Relaxed structures from a DFT study of interstitial H in amorphous InGaZnO4

They can include metastable forms and reference structures, such as a clean host or a free molecule. Learned potentials proposed many of the starting structures, and made any amorphous part.

A periodic cell (Ga24HIn24O96Zn24, charge +1), relaxed in r2SCAN:
169
Lattice="12.9229 0 0 0 12.9229 0 0 0 12.9229" pbc="T T T"
Ga 11.198 2.003 0.039
O 5.799 0.683 0.135
O 9.684 2.998 0.105
O 8.501 8.354 0.071
Ga 6.975 5.026 0.215
Ga 12.741 10.703 0.251
In 3.784 0.42 0.631
O 1.58 3.986 0.687
O 8.776 5.538 0.653
O 11.248 9.822 0.735
O 10.896 0.2 0.903
Ga 9.656 7.125 0.98
O 6.458 10.498 1.066
Ga 3.371 4.202 1.181
In 6.774 8.429 1.247
O 4.686 8.171 1.312
O 3.438 11.077 1.289
O 8.072 12.909 1.423
Ga 0.006 0.611 1.59
O 0.324 11.696 1.647
O 12.077 2.358 1.69
O 6.89 3.806 1.693
O 1.975 0.814 1.791
Zn 6.577 1.114 1.881
In 9.151 3.918 1.949
In 12.782 4.389 1.936
Ga 1.791 6.955 1.857
Ga 5.147 11.112 2.138
O 3.231 5.844 2.209
Ga 9.646 12.879 2.287
Zn 2.079 11.724 2.499
O 10.371 7.661 2.56
Zn 10.908 9.56 2.633
O 4.881 12.886 2.558
O 2.235 8.553 2.7
O 3.646 3.256 2.755
O 0.375 6.282 2.821
O 7.191 7.211 2.808
O 10.931 4.496 2.948
Ga 4.056 8.442 2.984
O 10.308 11.444 3.242
O 9.576 1.463 3.405
In 1.977 2.155 3.391
O 12.73 0.715 3.54
Ga 6.718 3.693 3.59
O 4.92 10.002 3.565
O 6.49 1.837 3.716
Zn 3.799 4.961 3.844
Zn 11.07 6.313 3.796
In 11.432 2.394 3.851
O 0.48 3.459 3.886
O 8.453 4.255 3.914
O 12.293 9.766 4.101
Zn 1.34 9.396 4.222
O 5.655 4.939 4.345
Ga 6.312 6.666 4.27
O 1.69 11.326 4.287
Zn 5.029 0.689 4.397
O 4.617 7.502 4.448
In 12.413 11.891 4.558
Zn 0.976 6.291 4.748
O 8.117 9.706 4.659
Zn 8.145 1.285 4.785
O 3.077 1.235 4.907
Zn 9.232 11.252 4.851
Zn 6.192 9.847 4.967
O 2.742 5.505 5.391
O 10.347 7.512 5.403
O 12.246 5.638 5.476
H 2.826 1.895 5.617
Zn 9.275 3.93 5.635
O 1.517 8.005 5.585
Ga 8.661 8.25 5.635
Zn 11.647 8.898 5.656
O 4.858 12.269 5.739
O 7.145 7.207 5.82
O 8.058 12.527 5.833
O 11.07 2.921 5.865
Zn 12.918 3.846 5.928
Zn 3.389 7.383 5.916
O 7.813 2.718 6.024
O 10.828 11.802 6.035
In 2.718 12.201 6.009
O 1.849 2.973 6.426
O 0.632 12.792 6.401
Ga 2.925 4.409 6.862
Zn 11.017 6.172 6.856
O 5.928 9.876 6.869
O 2.499 10.365 6.909
Zn 6.381 11.968 6.89
O 4.587 3.767 7.324
Zn 1.22 9.025 7.286
O 12.276 9.606 7.304
O 9.7 4.804 7.417
O 8.7 8.722 7.436
Zn 4.15 9.881 7.633
In 9.328 12.426 7.585
Ga 7.65 2.222 7.735
O 4.132 7.77 7.689
In 12.31 11.717 7.737
In 0.996 1.594 7.818
In 6.62 8.088 7.807
O 2.93 0.622 7.86
O 6.264 1.016 7.967
O 12.798 3.551 8.058
O 9.266 1.473 8.227
In 10.848 2.827 8.169
O 2.298 5.421 8.284
In 4.446 1.974 8.387
O 11.339 7.19 8.412
O 12.029 0.902 8.54
In 10.4 9.103 8.594
O 7.553 11.772 8.64
Zn 5.783 4.644 8.651
O 6.92 6.2 8.688
Ga 8.54 5.179 8.832
O 10.498 11.23 8.818
O 7.508 3.608 8.937
Ga 2.976 7.038 8.931
O 1.437 8.093 9.042
Zn 0.791 4.65 9.277
O 4.15 10.874 9.304
O 0.837 11.714 9.432
Ga 12.682 7.498 9.609
Ga 6.465 12.9 9.743
In 2.888 12.513 9.801
O 6.308 8.718 9.876
O 4.715 3.541 10.012
O 4.738 0.755 10.121
O 1.521 1.458 10.084
O 10.306 3.7 10.09
Zn 8.152 10.68 10.169
O 9.053 8.97 10.265
O 8.98 5.999 10.42
O 11.898 8.997 10.359
In 12.591 0.404 10.52
O 12.806 5.92 10.53
O 3.788 6.502 10.487
Ga 5.218 10.052 10.537
Zn 0.433 10.217 10.507
O 7.388 1.178 10.788
O 1.872 4.301 10.97
Ga 3.705 4.71 10.952
In 7.641 7.481 10.982
O 6.414 11.399 11.024
In 8.777 2.647 11.053
O 10.568 1.085 11.306
In 10.729 5.361 11.417
In 5.625 2.215 11.604
O 11.991 11.6 11.67
O 7.055 3.752 11.822
O 4.067 9.277 11.763
In 10.298 9.17 11.94
O 9.034 11.19 11.934
O 2.898 12.236 11.896
In 1.718 2.423 11.993
Ga 0.855 5.437 12.187
Ga 10.34 12.369 12.17
O 1.204 9.877 12.286
O 0.058 1.3 12.498
O 6.347 6.726 12.51
In 4.113 7.2 12.505
O 10.841 7.165 12.465
Ga 2.916 10.487 12.526
O 3.662 2.382 12.695
O 4.291 4.999 12.694
O 12.192 4.642 12.77
Zn 7.233 11.921 12.836
O 1.834 6.84 12.915

A periodic cell (Ga24HIn24O96Zn24, charge +1), relaxed in HSE06:
169
Lattice="12.9229 0 0 0 12.9229 0 0 0 12.9229" pbc="T T T"
O 5.785 0.696 0.135
Ga 11.193 1.99 0.051
O 9.673 2.973 0.139
O 8.493 8.358 0.068
Ga 6.989 5.03 0.209
Ga 12.759 10.7 0.237
In 3.782 0.422 0.624
O 8.786 5.545 0.646
O 1.567 3.991 0.69
O 11.275 9.809 0.713
O 10.901 0.192 0.909
Ga 9.66 7.133 0.965
O 6.45 10.489 1.075
Ga 3.348 4.236 1.187
In 6.77 8.43 1.244
O 4.692 8.148 1.303
O 3.438 11.078 1.291
O 8.076 12.903 1.417
Ga 0.003 0.607 1.595
O 0.344 11.703 1.616
O 12.078 2.352 1.69
O 6.909 3.84 1.696
O 1.978 0.821 1.799
Zn 6.574 1.087 1.884
In 9.155 3.944 1.947
In 12.772 4.382 1.932
Ga 1.778 6.958 1.857
Ga 5.138 11.103 2.145
O 3.216 5.858 2.219
Ga 9.645 12.869 2.285
O 10.384 7.661 2.538
Zn 2.077 11.741 2.502
Zn 10.91 9.571 2.619
O 4.877 12.876 2.557
O 3.638 3.278 2.745
O 2.239 8.55 2.697
O 0.374 6.269 2.821
O 7.186 7.242 2.813
O 10.934 4.491 2.94
Ga 4.059 8.425 2.97
O 10.272 11.419 3.22
O 9.585 1.43 3.422
In 1.989 2.175 3.37
O 12.692 0.687 3.531
Ga 6.732 3.69 3.582
O 4.937 9.975 3.557
O 6.482 1.84 3.71
In 11.428 2.378 3.842
Zn 3.814 4.976 3.847
Zn 11.088 6.316 3.78
O 0.472 3.432 3.867
O 8.468 4.225 3.912
O 12.295 9.792 4.104
Zn 1.34 9.404 4.212
O 5.674 4.939 4.331
Ga 6.313 6.667 4.263
O 1.696 11.337 4.294
Zn 5.002 0.703 4.392
O 4.608 7.483 4.434
In 12.434 11.897 4.593
O 8.137 9.701 4.681
Zn 8.138 1.287 4.784
Zn 0.977 6.287 4.757
Zn 9.236 11.26 4.846
O 3.042 1.251 4.903
Zn 6.212 9.784 4.963
O 2.742 5.49 5.4
O 10.361 7.518 5.401
O 12.253 5.629 5.485
H 2.782 1.9 5.612
Zn 9.286 3.9 5.644
O 1.515 8.01 5.578
Ga 8.676 8.243 5.641
Zn 11.657 8.913 5.656
O 7.135 7.242 5.804
O 4.835 12.312 5.763
O 8.062 12.525 5.837
O 11.075 2.904 5.853
Zn 12.9 3.825 5.925
Zn 3.384 7.374 5.912
O 7.81 2.712 6.029
O 10.837 11.812 6.036
In 2.713 12.207 6.022
O 1.821 2.966 6.445
O 0.632 12.784 6.422
Ga 2.906 4.395 6.869
Zn 11.014 6.172 6.856
O 5.928 9.869 6.867
O 2.511 10.373 6.907
Zn 6.378 11.969 6.878
O 4.559 3.745 7.334
Zn 1.227 9.038 7.281
O 12.281 9.625 7.307
O 9.707 4.796 7.432
O 8.713 8.695 7.444
Zn 4.151 9.874 7.649
In 9.327 12.434 7.573
Ga 7.653 2.223 7.74
O 4.106 7.77 7.69
In 0.989 1.586 7.839
In 6.641 8.098 7.811
In 12.304 11.723 7.753
O 2.921 0.633 7.881
O 6.269 1.025 7.978
O 12.781 3.53 8.084
O 9.277 1.477 8.201
In 10.843 2.828 8.201
O 2.292 5.414 8.288
In 4.45 1.962 8.39
O 11.347 7.211 8.4
O 12.035 0.893 8.563
Zn 5.773 4.632 8.638
O 6.908 6.194 8.63
In 10.403 9.105 8.596
O 7.564 11.79 8.64
Ga 8.516 5.189 8.815
O 10.482 11.224 8.793
O 7.501 3.616 8.923
Ga 2.964 7.033 8.931
O 1.43 8.088 9.036
Zn 0.785 4.648 9.28
O 4.151 10.868 9.321
O 0.844 11.721 9.437
Ga 12.678 7.506 9.605
Ga 6.478 12.909 9.746
In 2.896 12.513 9.808
O 6.322 8.705 9.88
O 4.704 3.541 10.021
O 4.747 0.752 10.115
O 1.519 1.454 10.101
O 10.294 3.689 10.125
Zn 8.182 10.706 10.167
O 9.064 8.982 10.268
O 8.967 6.007 10.4
O 11.902 9.005 10.355
In 12.606 0.408 10.534
O 12.795 5.928 10.524
O 3.766 6.498 10.49
Ga 5.237 10.049 10.537
Zn 0.448 10.214 10.501
O 7.387 1.2 10.783
O 1.858 4.303 10.98
Ga 3.69 4.707 10.956
In 7.663 7.498 10.999
O 6.433 11.397 11.018
In 8.771 2.653 11.099
O 10.576 1.084 11.323
In 10.73 5.376 11.392
In 5.616 2.211 11.6
O 12.006 11.61 11.668
O 7.048 3.74 11.835
O 4.093 9.28 11.772
In 10.306 9.177 11.934
O 9.059 11.191 11.937
O 2.924 12.23 11.895
In 1.713 2.43 11.997
Ga 0.842 5.446 12.187
Ga 10.36 12.369 12.176
O 1.226 9.886 12.275
O 10.814 7.172 12.432
O 0.059 1.313 12.501
O 6.356 6.718 12.498
In 4.119 7.199 12.492
Ga 2.936 10.486 12.526
O 3.647 2.369 12.678
O 4.265 5.01 12.694
O 12.178 4.676 12.776
Zn 7.242 11.899 12.844
O 1.824 6.836 12.921

A periodic cell (Ga24HIn24O96Zn24, net moment 1 μB), relaxed in r2SCAN:
169
Lattice="12.9229 0 0 0 12.9229 0 0 0 12.9229" pbc="T T T"
Ga 11.187 1.967 0.014
O 5.809 0.707 0.105
O 9.711 3.023 0.058
O 8.521 8.353 0.057
Ga 12.725 10.73 0.143
Ga 6.981 5.034 0.201
In 3.8 0.424 0.645
O 1.585 3.964 0.649
O 8.764 5.557 0.678
O 11.262 9.822 0.69
O 10.839 0.203 0.857
Ga 9.693 7.123 0.925
O 6.415 10.448 1.004
Ga 3.369 4.136 1.19
In 6.808 8.402 1.273
O 3.404 11.029 1.299
O 4.723 8.089 1.378
O 8.04 12.835 1.426
O 0.327 11.712 1.549
Ga 0.062 0.631 1.566
O 12.079 2.346 1.675
O 6.882 3.802 1.655
O 1.996 0.819 1.825
Zn 6.58 1.078 1.869
In 9.153 3.908 1.914
In 12.797 4.356 1.893
Ga 1.792 6.902 1.861
Ga 5.121 11.045 2.11
O 3.205 5.776 2.229
Ga 9.629 12.844 2.256
O 10.407 7.655 2.508
Zn 2.047 11.706 2.478
O 4.915 12.835 2.499
Zn 10.94 9.557 2.584
O 2.225 8.499 2.706
O 3.642 3.212 2.776
O 0.384 6.216 2.831
O 10.95 4.465 2.913
O 7.213 7.271 2.902
Ga 4.046 8.395 3.025
O 10.304 11.422 3.223
O 9.54 1.444 3.353
O 12.707 0.688 3.513
Ga 6.7 3.693 3.547
In 2.058 2.053 3.552
O 4.89 9.96 3.551
O 6.481 1.836 3.681
Zn 11.067 6.318 3.743
In 11.394 2.348 3.803
O 0.502 3.408 3.944
O 8.443 4.243 3.865
Zn 3.783 4.917 3.881
O 12.291 9.734 4.072
Zn 1.336 9.35 4.229
Zn 4.972 0.701 4.336
O 5.657 4.943 4.307
Ga 6.278 6.688 4.318
O 1.655 11.283 4.254
O 4.527 7.402 4.479
In 12.412 11.861 4.533
O 7.982 9.819 4.694
Zn 8.126 1.325 4.767
Zn 0.98 6.222 4.773
Zn 9.212 11.272 4.837
O 3.168 1.124 4.956
Zn 6.051 10.249 5.055
O 12.158 5.666 5.401
O 10.257 7.581 5.357
O 2.685 5.327 5.454
Zn 9.205 3.971 5.612
O 1.509 7.938 5.596
Ga 8.563 8.336 5.604
Zn 11.562 8.946 5.635
O 5.044 12.09 5.563
O 10.938 2.909 5.787
O 8.095 12.593 5.84
H 0.804 2.477 5.878
Zn 12.719 3.87 5.861
O 7.124 7.197 5.874
In 2.771 12.206 5.938
O 7.759 2.753 6.008
Zn 3.359 7.356 5.987
O 10.83 11.774 6.008
O 0.629 12.757 6.36
Zn 10.943 6.248 6.789
O 2.557 10.314 6.757
Zn 6.409 12.11 6.934
O 5.945 9.941 6.973
Ga 3.145 4.557 7.064
Zn 1.226 9.058 7.243
O 4.862 3.976 7.322
O 12.285 9.612 7.265
O 9.682 4.856 7.365
O 8.699 8.788 7.417
In 9.34 12.458 7.578
Ga 7.614 2.273 7.724
O 4.158 7.829 7.728
Zn 4.155 9.934 7.651
In 12.316 11.717 7.719
O 2.984 0.414 7.835
In 1.084 1.521 7.759
In 6.622 8.137 7.823
O 6.197 1.092 7.942
O 2.44 3.08 7.922
O 12.743 3.69 7.858
In 10.863 2.825 8.124
O 9.249 1.512 8.192
O 2.268 5.737 8.22
In 4.314 2.079 8.328
O 11.34 7.212 8.36
O 12.081 0.957 8.506
In 10.405 9.131 8.581
O 7.549 11.855 8.65
Zn 5.892 4.713 8.773
Ga 8.62 5.221 8.839
O 7.011 6.302 8.826
O 10.512 11.264 8.795
O 7.6 3.644 8.966
Ga 2.989 7.219 9.024
Zn 0.992 4.542 9.115
O 1.424 8.287 9.138
O 3.995 10.761 9.392
O 0.818 11.669 9.402
Ga 12.672 7.472 9.573
Ga 6.426 0.05 9.731
In 2.89 12.516 9.812
O 6.333 8.789 9.907
O 4.763 3.598 10.037
O 10.356 3.711 10.031
O 4.704 0.824 10.088
O 1.511 1.367 10.116
Zn 8.063 10.658 10.143
O 9.047 8.981 10.236
O 11.901 8.991 10.32
Zn 0.624 10.031 10.349
O 12.868 5.886 10.449
O 9.056 6.007 10.44
In 12.584 0.35 10.494
O 3.784 6.547 10.534
Ga 5.183 10.057 10.58
O 7.387 1.223 10.761
O 1.908 4.278 10.92
In 7.645 7.461 10.943
In 8.789 2.69 10.992
Ga 3.728 4.737 10.969
O 6.348 11.449 10.994
O 10.558 1.095 11.257
In 10.818 5.363 11.357
In 5.628 2.245 11.591
O 11.908 11.597 11.616
O 7.077 3.782 11.795
O 4.076 9.259 11.829
In 10.308 9.179 11.895
O 8.975 11.198 11.896
O 2.929 12.241 11.917
In 1.728 2.395 11.963
Ga 0.89 5.426 12.124
Ga 10.279 12.382 12.119
O 1.203 9.886 12.216
O 10.878 7.169 12.421
O 0.054 1.282 12.498
O 6.361 6.731 12.5
Ga 2.903 10.488 12.527
In 4.124 7.19 12.56
O 3.661 2.391 12.713
O 12.229 4.651 12.736
O 4.294 4.994 12.72
Zn 7.199 11.903 12.814
O 1.839 6.819 12.914

A periodic cell (Ga24HIn24O96Zn24, net moment 1 μB), relaxed in HSE06:
169
Lattice="12.9229 0 0 0 12.9229 0 0 0 12.9229" pbc="T T T"
O 5.78 0.748 0.097
Ga 11.201 1.953 0.054
O 9.729 3.002 0.132
O 8.533 8.347 0.062
Ga 6.99 5.038 0.208
Ga 12.758 10.721 0.156
In 3.799 0.432 0.637
O 1.571 4.003 0.639
O 8.769 5.547 0.693
O 11.316 9.78 0.681
O 10.878 0.21 0.895
Ga 9.7 7.106 0.896
Ga 3.366 4.18 1.138
O 6.452 10.46 1.066
In 6.832 8.416 1.284
O 3.413 11.035 1.305
O 8.073 12.921 1.332
O 4.752 8.108 1.353
O 0.379 11.726 1.534
Ga 0.063 0.632 1.615
O 12.142 2.389 1.734
O 6.892 3.821 1.667
In 12.682 4.426 1.699
Zn 6.588 1.1 1.843
Ga 1.788 6.877 1.83
O 2.004 0.835 1.89
In 9.144 3.925 1.935
Ga 5.116 11.041 2.124
O 3.256 5.825 2.156
Ga 9.614 12.833 2.244
O 10.454 7.615 2.464
Zn 2.069 11.706 2.502
O 4.925 12.835 2.49
Zn 10.933 9.543 2.57
O 3.711 3.314 2.741
O 2.207 8.47 2.68
O 0.445 6.089 2.826
O 10.998 4.437 2.948
O 7.245 7.28 2.892
Ga 4.032 8.382 2.984
O 10.163 11.343 3.148
O 9.504 1.397 3.373
O 12.508 0.631 3.488
In 2.306 2.084 3.523
Ga 6.71 3.684 3.554
O 4.823 9.954 3.552
O 6.489 1.831 3.673
Zn 11.104 6.36 3.743
In 11.303 2.348 3.814
Zn 3.851 5.058 3.84
O 8.464 4.198 3.875
O 12.298 9.763 4.038
Zn 1.307 9.346 4.19
O 5.707 4.959 4.314
Ga 6.322 6.703 4.31
O 1.659 11.302 4.285
Zn 5.046 0.64 4.356
O 4.538 7.361 4.415
In 12.449 11.85 4.548
O 0.635 2.829 4.7
O 7.881 9.832 4.707
Zn 8.117 1.33 4.794
Zn 0.994 6.265 4.808
Zn 9.127 11.272 4.766
O 3.252 1.107 4.981
H 0.522 1.961 5.127
Zn 5.971 10.243 5.074
O 2.694 5.329 5.411
O 12.135 5.776 5.389
O 10.245 7.783 5.351
O 1.587 7.966 5.569
Ga 8.516 8.398 5.634
O 5.057 12.059 5.589
Zn 9.152 3.985 5.674
Zn 11.374 9.331 5.675
O 10.878 2.887 5.808
O 7.112 7.223 5.884
O 8.121 12.581 5.861
O 7.723 2.745 6.026
Zn 12.471 4.017 6.037
Zn 3.415 7.359 5.962
O 10.845 11.502 5.956
In 2.767 12.234 5.966
O 0.583 12.874 6.371
Zn 10.836 6.442 6.731
O 2.532 10.385 6.821
Ga 3.139 4.524 7.006
O 5.915 9.932 7.005
Zn 6.416 12.075 6.967
Zn 1.234 9.053 7.193
O 4.847 3.948 7.299
O 9.645 4.992 7.308
O 12.326 9.632 7.329
O 8.674 8.821 7.453
In 9.322 12.393 7.584
Ga 7.611 2.249 7.739
O 4.15 7.831 7.717
Zn 4.125 9.939 7.689
O 2.436 3.035 7.817
In 6.61 8.153 7.848
In 12.364 11.713 7.757
O 2.977 0.402 7.872
In 1.084 1.5 7.895
O 12.756 3.529 7.902
O 6.194 1.072 7.954
O 9.242 1.455 8.154
In 10.868 2.705 8.231
O 2.279 5.702 8.185
In 4.314 2.068 8.302
O 11.31 7.24 8.376
O 12.074 0.891 8.587
In 10.396 9.144 8.607
Zn 5.885 4.695 8.73
O 7.551 11.845 8.682
Ga 8.573 5.26 8.774
O 6.966 6.311 8.805
O 10.528 11.261 8.775
O 7.609 3.66 8.924
Ga 2.982 7.194 8.99
Zn 0.991 4.534 9.08
O 1.441 8.28 9.106
O 4.018 10.768 9.429
O 0.845 11.683 9.443
Ga 12.685 7.515 9.523
Ga 6.437 0.059 9.751
In 2.921 12.513 9.841
O 6.366 8.798 9.937
O 4.757 3.593 10.02
O 10.347 3.675 10.05
O 4.711 0.835 10.086
O 1.51 1.373 10.152
Zn 8.071 10.655 10.181
O 9.07 8.984 10.265
O 11.925 9.002 10.331
Zn 0.666 10.016 10.348
O 12.881 5.911 10.375
O 9.039 6.005 10.388
O 3.768 6.56 10.516
In 12.611 0.33 10.564
Ga 5.209 10.06 10.601
O 7.387 1.266 10.744
O 1.913 4.287 10.892
Ga 3.731 4.752 10.929
In 7.667 7.463 10.955
O 6.363 11.46 11.022
In 8.791 2.707 11.073
In 10.84 5.411 11.222
O 10.567 1.098 11.308
In 5.617 2.259 11.576
O 11.919 11.601 11.656
O 7.078 3.775 11.815
O 4.103 9.267 11.846
In 10.34 9.177 11.901
O 9.01 11.188 11.92
O 2.946 12.243 11.934
In 1.715 2.435 11.975
Ga 0.903 5.47 12.038
O 1.233 9.892 12.217
Ga 10.294 12.385 12.158
O 10.863 7.146 12.378
O 0.068 1.306 12.543
O 6.383 6.726 12.495
In 4.156 7.196 12.541
Ga 2.924 10.489 12.537
O 12.234 4.658 12.6
O 3.634 2.409 12.732
O 4.293 5.013 12.672
Zn 7.215 11.888 12.829
O 1.822 6.83 12.887

A periodic cell (Ga24HIn24O96Zn24, charge -1), relaxed in r2SCAN:
169
Lattice="12.9229 0 0 0 12.9229 0 0 0 12.9229" pbc="T T T"
Ga 11.175 1.958 0.007
O 1.851 6.826 -0.001
O 5.82 0.705 0.105
O 9.68 2.993 0.06
O 8.52 8.353 0.06
Ga 12.72 10.762 0.137
Ga 6.966 5.038 0.207
In 3.805 0.426 0.649
O 1.595 3.976 0.646
O 8.748 5.554 0.687
O 11.266 9.837 0.682
O 10.805 0.188 0.819
Ga 9.685 7.114 0.935
O 6.405 10.435 0.972
Ga 3.376 4.131 1.211
In 6.803 8.395 1.27
O 3.405 11.013 1.303
O 4.718 8.085 1.383
O 0.322 11.739 1.544
O 8.02 12.796 1.463
Ga 0.075 0.661 1.57
O 12.037 2.333 1.665
O 6.86 3.802 1.654
O 2.006 0.837 1.833
Zn 6.58 1.069 1.874
In 9.145 3.894 1.913
In 12.802 4.354 1.903
Ga 1.795 6.904 1.869
Ga 5.126 11.033 2.098
Ga 9.633 12.846 2.246
O 3.199 5.77 2.253
O 10.39 7.669 2.514
Zn 2.05 11.731 2.466
O 4.922 12.821 2.489
Zn 10.94 9.566 2.581
O 2.238 8.5 2.705
O 3.644 3.203 2.797
O 0.364 6.255 2.816
O 10.926 4.487 2.885
O 7.195 7.263 2.901
Ga 4.052 8.391 3.035
O 10.309 11.426 3.218
O 9.552 1.452 3.339
O 12.721 0.694 3.524
Ga 6.685 3.691 3.545
O 4.928 9.945 3.541
In 2.02 2.075 3.596
O 6.479 1.832 3.681
Zn 11.069 6.32 3.74
In 11.415 2.373 3.802
O 0.493 3.457 3.809
O 8.427 4.23 3.863
Zn 3.77 4.895 3.905
O 12.292 9.734 4.074
Zn 1.337 9.331 4.225
O 1.685 11.251 4.225
Zn 4.968 0.695 4.324
O 5.649 4.942 4.317
Ga 6.271 6.686 4.327
O 4.523 7.405 4.499
In 12.432 11.856 4.544
O 7.997 9.811 4.702
Zn 8.142 1.336 4.755
Zn 0.973 6.189 4.756
Zn 9.22 11.272 4.834
O 3.164 1.078 4.925
Zn 6.068 10.249 5.059
O 12.15 5.657 5.373
O 10.263 7.572 5.372
O 2.677 5.312 5.477
Zn 9.202 3.97 5.61
O 1.492 7.917 5.593
Ga 8.575 8.328 5.616
Zn 11.575 8.928 5.633
O 5.058 12.077 5.554
O 10.921 2.91 5.779
O 8.096 12.601 5.831
H 0.848 2.439 5.923
Zn 12.725 3.844 5.877
O 7.127 7.195 5.876
In 2.786 12.16 5.915
O 7.751 2.749 6.008
Zn 3.34 7.339 6.001
O 10.818 11.767 6.014
O 0.633 12.609 6.329
O 2.592 10.262 6.727
Zn 10.992 6.205 6.808
Zn 6.415 12.125 6.93
O 5.96 9.937 6.977
Ga 3.103 4.542 7.103
Zn 1.228 9.052 7.237
O 4.831 3.964 7.327
O 12.283 9.592 7.273
O 9.656 4.873 7.356
O 8.698 8.782 7.43
In 1.083 1.548 7.527
In 9.351 12.466 7.564
Ga 7.619 2.27 7.724
O 4.169 7.821 7.736
Zn 4.173 9.925 7.662
In 12.319 11.702 7.734
O 2.961 0.429 7.802
In 6.619 8.129 7.825
O 6.191 1.099 7.949
O 12.657 3.844 7.897
In 10.882 2.841 8.133
O 2.405 3.111 8.053
O 9.266 1.52 8.19
O 2.249 5.762 8.229
In 4.285 2.086 8.353
O 11.343 7.201 8.374
O 12.151 0.981 8.464
In 10.41 9.122 8.582
O 7.558 11.867 8.643
Zn 5.884 4.706 8.762
Ga 8.621 5.221 8.844
O 7 6.298 8.833
O 10.51 11.264 8.798
O 7.593 3.644 8.965
Ga 2.993 7.222 9.034
Zn 1.006 4.498 9.135
O 1.433 8.302 9.146
O 4.007 10.788 9.382
O 0.83 11.661 9.401
Ga 12.687 7.471 9.572
Ga 6.425 0.058 9.725
In 2.875 12.537 9.803
O 6.333 8.799 9.909
O 10.329 3.731 10.036
O 4.703 0.828 10.09
O 4.771 3.604 10.052
Zn 8.068 10.663 10.13
O 1.563 1.353 10.187
O 9.048 8.984 10.239
O 11.9 8.988 10.323
O 9.058 6.023 10.44
Zn 0.617 10.037 10.36
In 12.623 0.386 10.47
O 12.873 5.913 10.488
O 3.794 6.547 10.539
Ga 5.182 10.072 10.578
O 7.388 1.228 10.761
O 1.917 4.289 10.939
In 7.641 7.465 10.942
In 8.779 2.704 10.994
Ga 3.732 4.739 10.987
O 6.354 11.458 10.987
O 10.58 1.107 11.221
In 10.836 5.377 11.343
In 5.628 2.248 11.599
O 11.93 11.614 11.588
O 7.068 3.792 11.796
O 4.072 9.259 11.817
In 10.31 9.172 11.899
O 8.977 11.208 11.877
O 2.965 12.232 11.917
In 1.738 2.402 11.994
Ga 0.894 5.427 12.141
Ga 10.293 12.387 12.069
O 1.201 9.897 12.226
O 10.873 7.166 12.435
O 0.051 1.288 12.51
O 6.358 6.739 12.501
Ga 2.906 10.488 12.529
In 4.116 7.195 12.562
O 3.681 2.402 12.739
O 12.227 4.643 12.737
O 4.301 5 12.739
Zn 7.208 11.904 12.811
